Relaxed structures: Immm Sr2PdO3(001) on I4/mmm Th2N2Te(101)

4 cells of Sr2PdO3(001) on 2 of Th2N2Te(101), with [010] along [010]; the film is strained by +2.6% and −2.6% in the plane and +0.3% along its normal. The learned potential PET-MAD placed the film on the substrate, for up to three pairs of terminations. DFT then relaxed up to 6 Å on each side of the interface, with the rest of the substrate held and the rest of the film rigid, and the same atoms of each slab alone.

The interface (20 N, 48 O, 16 Pd, 32 Sr, 10 Te and 20 Th atoms), relaxed in r2SCAN+rVV10:
146
Lattice="4.0962 0 0 0 13.7121 0 0 0 57.6" pbc="T T F"
Th 4.093 0.303 7.051
N 2.046 1.239 7.134
Th 2.045 7.159 7.051
N 4.094 8.095 7.134
Te 0.002 4.671 8.11
Te 2.05 11.527 8.11
N 4.095 1.004 9.097
N 2.046 7.86 9.097
Th 2.042 2.127 9.321
Th 4.091 8.983 9.321
Th 2.045 6.23 10.815
Th 4.093 13.086 10.815
N 2.047 0.517 11.067
N 4.095 7.373 11.067
Te 0 3.671 12.039
Te 2.048 10.527 12.039
N 2.048 6.793 13.016
N 0 13.649 13.016
Th 2.048 1.025 13.357
Th 0 7.881 13.357
Th 2.048 5.093 14.63
Th 0 11.949 14.63
N 0 6.181 14.971
N 2.048 13.037 14.971
Te 0 2.447 15.948
Te 2.048 9.303 15.948
N 2.048 5.569 16.925
N 0 12.425 16.925
Th 0 6.658 17.266
Th 2.048 13.514 17.266
Th 2.048 3.869 18.539
Th 0 10.725 18.539
N 0 4.958 18.88
N 2.048 11.814 18.88
Te 0 1.224 19.857
Te 2.048 8.08 19.857
N 1.952 4.38 20.832
N 0.097 11.236 20.831
Th 4.007 5.504 21.113
Th 2.139 12.36 21.113
Th 1.843 2.778 22.597
Th 0.207 9.634 22.597
N 3.899 3.85 22.773
N 2.247 10.706 22.773
Te 0.186 0.181 23.806
Te 1.865 7.038 23.805
N 1.737 3.616 24.833
N 0.313 10.472 24.832
Th 3.74 4.672 24.887
Th 2.408 11.527 24.886
O 3.363 4.904 27.223
O 2.787 11.76 27.223
O 3.131 1.458 27.426
Sr 1.354 3.113 27.439
O 3.019 8.315 27.426
Sr 0.7 9.969 27.439
Sr 1.18 6.714 27.459
Sr 0.875 13.57 27.459
O 1.203 4.929 29.261
Pd 3.249 4.904 29.303
O 0.851 11.785 29.262
Pd 2.901 11.76 29.303
O 1.071 1.45 29.374
Pd 3.118 1.486 29.426
O 0.983 8.306 29.374
Pd 3.032 8.343 29.426
Sr 1.087 3.196 31.233
Sr 1.066 6.619 31.24
Sr 0.968 10.052 31.233
Sr 0.989 13.475 31.24
O 3.165 4.911 31.342
O 2.986 11.767 31.342
O 3.1 1.495 31.467
O 3.05 8.351 31.467
O 1.027 3.211 33.696
O 1.027 6.638 33.696
O 1.027 10.066 33.696
O 1.027 13.495 33.696
Sr 3.076 1.476 33.853
Sr 3.076 4.904 33.853
Sr 3.076 8.332 33.853
Sr 3.076 11.76 33.853
Pd 1.026 3.226 35.742
Pd 1.026 6.654 35.742
Pd 1.026 10.082 35.742
Pd 1.026 13.51 35.742
O 3.072 3.157 35.751
O 3.072 6.585 35.751
O 3.072 10.013 35.751
O 3.072 13.441 35.751
Sr 3.074 1.478 37.635
Sr 3.074 4.906 37.635
Sr 3.074 8.334 37.635
Sr 3.074 11.762 37.635
O 1.027 3.212 37.791
O 1.027 6.64 37.791
O 1.027 10.068 37.791
O 1.027 13.496 37.791
O 3.075 1.496 40.102
O 3.075 4.925 40.102
O 3.075 8.352 40.102
O 3.075 11.78 40.102
Sr 1.028 3.19 40.259
Sr 1.028 6.618 40.259
Sr 1.028 10.046 40.259
Sr 1.028 13.474 40.259
Pd 3.074 1.512 42.148
Pd 3.074 4.94 42.148
Pd 3.074 8.368 42.148
Pd 3.074 11.796 42.148
O 1.024 1.443 42.157
O 1.024 4.871 42.157
O 1.024 8.299 42.157
O 1.024 11.727 42.157
Sr 1.026 3.192 44.041
Sr 1.026 6.62 44.041
Sr 1.026 10.048 44.041
Sr 1.026 13.476 44.041
O 3.075 1.498 44.197
O 3.075 4.926 44.197
O 3.075 8.354 44.197
O 3.075 11.782 44.197
O 1.031 3.21 46.491
O 1.031 6.638 46.491
O 1.031 10.066 46.491
O 1.031 13.494 46.491
Sr 3.071 1.475 46.658
Sr 3.071 4.903 46.658
Sr 3.071 8.331 46.658
Sr 3.071 11.759 46.658
Pd 1.028 3.221 48.536
Pd 1.028 6.649 48.536
Pd 1.028 10.077 48.536
Pd 1.028 13.505 48.536
O 3.075 3.16 48.597
O 3.075 6.588 48.597
O 3.075 10.016 48.597
O 3.075 13.444 48.597
Sr 3.075 1.476 50.431
Sr 3.075 4.904 50.431
Sr 3.075 8.332 50.431
Sr 3.075 11.761 50.431
O 1.029 3.215 50.565
O 1.029 6.643 50.565
O 1.029 10.071 50.565
O 1.029 13.499 50.565

The strained slab of Immm Sr2PdO3(001) alone (48 O, 16 Pd and 32 Sr atoms), relaxed in r2SCAN+rVV10:
96
Lattice="4.0962 0 0 0 13.7121 0 0 0 38.4" pbc="T T F"
O 3.078 1.526 7.573
O 3.078 4.953 7.573
O 3.079 8.382 7.573
O 3.079 11.809 7.573
Sr 1.029 3.226 7.737
Sr 1.03 6.654 7.737
Sr 1.031 10.082 7.737
Sr 1.029 13.51 7.737
O 1.029 1.496 9.57
Pd 3.077 1.529 9.607
O 1.029 4.924 9.57
Pd 3.077 4.956 9.607
O 1.031 8.352 9.57
Pd 3.079 8.384 9.607
O 1.03 11.78 9.57
Pd 3.079 11.812 9.607
Sr 1.03 3.227 11.496
Sr 1.03 6.654 11.496
Sr 1.031 10.083 11.496
Sr 1.03 13.511 11.496
O 3.078 1.525 11.662
O 3.078 4.952 11.662
O 3.079 8.381 11.662
O 3.079 11.809 11.662
O 1.03 3.244 13.949
O 1.03 6.671 13.949
O 1.03 10.1 13.949
O 1.03 13.527 13.949
Sr 3.079 1.509 14.106
Sr 3.079 4.937 14.106
Sr 3.079 8.365 14.106
Sr 3.079 11.793 14.106
O 3.075 3.19 16.004
Pd 1.028 3.259 15.995
O 3.075 6.618 16.004
Pd 1.028 6.687 15.995
O 3.075 10.046 16.004
Pd 1.028 10.115 15.995
Pd 1.028 13.543 15.995
O 3.075 13.474 16.004
Sr 3.077 1.511 17.888
Sr 3.077 4.939 17.888
Sr 3.077 8.367 17.888
Sr 3.077 11.795 17.888
O 1.03 3.245 18.044
O 1.03 6.673 18.044
O 1.03 10.101 18.044
O 1.03 13.529 18.044
O 3.078 1.53 20.355
O 3.078 4.957 20.355
O 3.078 8.386 20.355
O 3.078 11.813 20.355
Sr 1.031 3.223 20.512
Sr 1.031 6.651 20.512
Sr 1.031 10.079 20.512
Sr 1.031 13.507 20.512
O 1.027 1.476 22.41
Pd 3.076 1.545 22.401
O 1.027 4.904 22.41
Pd 3.076 4.973 22.401
O 1.027 8.332 22.41
Pd 3.076 8.401 22.401
O 1.027 11.76 22.41
Pd 3.076 11.829 22.401
Sr 1.029 3.225 24.294
Sr 1.029 6.653 24.294
Sr 1.029 10.081 24.294
Sr 1.029 13.509 24.294
O 3.078 1.531 24.45
O 3.078 4.959 24.45
O 3.078 8.387 24.45
O 3.078 11.815 24.45
O 1.034 3.243 26.744
O 1.034 6.671 26.744
O 1.034 10.099 26.744
O 1.034 13.527 26.744
Sr 3.074 1.508 26.912
Sr 3.074 4.936 26.912
Sr 3.074 8.364 26.912
Sr 3.074 11.792 26.912
Pd 1.031 3.254 28.789
Pd 1.031 6.682 28.789
Pd 1.031 10.11 28.789
Pd 1.031 13.538 28.789
O 3.078 3.193 28.85
O 3.078 6.621 28.85
O 3.078 10.049 28.85
O 3.078 13.477 28.85
Sr 3.078 1.509 30.684
Sr 3.078 4.937 30.684
Sr 3.078 8.366 30.684
Sr 3.078 11.793 30.684
O 1.032 3.248 30.818
O 1.032 6.676 30.818
O 1.032 10.104 30.818
O 1.032 13.532 30.818
